Relaxed point defects in Sm2C3N6 (R-3c)

Each is one defect in a periodic cell, named by the atoms that it adds and removes. Nearby atoms may have rearranged, and its site needn't be the most stable one. Unless it was free, the lattice is the bulk crystal's, which may come from another functional.

C in place of one N atom (C19N35Sm12, charge -1), loosely relaxed in r2SCAN:
66
Lattice="-3.3342 -1.925 -9.9991 -10.0025 5.7749 0 0 11.5499 0" pbc="T T T"
Sm -9.942 1.922 -9.927
Sm -3.34 1.924 -9.866
Sm -6.675 7.7 -9.889
N -5.24 6.223 -8.687
N -5.297 1.401 -8.613
N -9.435 3.918 -8.648
N -11.89 6.234 -8.641
N -8.661 7.189 -8.633
N -6.149 9.647 -8.611
N -12.774 9.69 -8.64
N -8.579 11.975 -8.608
N -11.982 12.924 -8.629
C -5.684 1.646 -7.476
C -9.041 4.139 -7.509
C -11.913 5.774 -7.505
C -5.252 5.772 -7.545
C -9.042 7.431 -7.494
C -12.374 9.889 -7.498
C -5.737 9.871 -7.482
C -8.583 11.527 -7.473
C -12.372 13.187 -7.498
N -8.663 4.388 -6.369
N -11.903 5.314 -6.369
N -5.232 5.321 -6.408
N -9.441 7.644 -6.354
N -2.772 7.649 -6.362
N -11.991 10.116 -6.356
N -6.086 1.864 -6.338
N -5.338 10.131 -6.349
N -8.555 11.076 -6.328
Sm -6.651 3.867 -5.101
Sm -9.996 9.621 -5.11
Sm -3.344 9.619 -5.134
Sm -10.003 5.766 -4.881
Sm -3.357 5.755 -4.859
Sm -6.666 11.549 -4.866
N -4.8 4.355 -3.723
N -7.297 13.52 -3.675
N -8.039 5.252 -3.627
N -1.323 5.273 -3.634
N -10.545 7.747 -3.638
N -3.899 7.764 -3.645
N -8.098 10.082 -3.614
N -1.443 10.076 -3.644
N -4.662 11.04 -3.64
C -0.917 2.168 -2.485
C -4.749 3.9 -2.546
C -7.686 5.516 -2.482
C -0.945 5.505 -2.491
C -4.305 7.974 -2.509
C -8.077 9.641 -2.47
C -1.42 9.625 -2.503
C -4.269 11.277 -2.502
C -7.67 13.746 -2.529
C -4.725 3.434 -1.358
N -4.694 8.217 -1.371
N -1.431 9.174 -1.363
N -3.857 11.475 -1.365
N -8.041 13.997 -1.388
N -1.273 2.388 -1.335
N -0.546 5.711 -1.349
N -7.328 5.75 -1.335
N -8.085 9.202 -1.326
Sm -3.346 1.963 -0.15
Sm -6.659 7.693 -0.123
Sm -9.99 13.486 -0.121
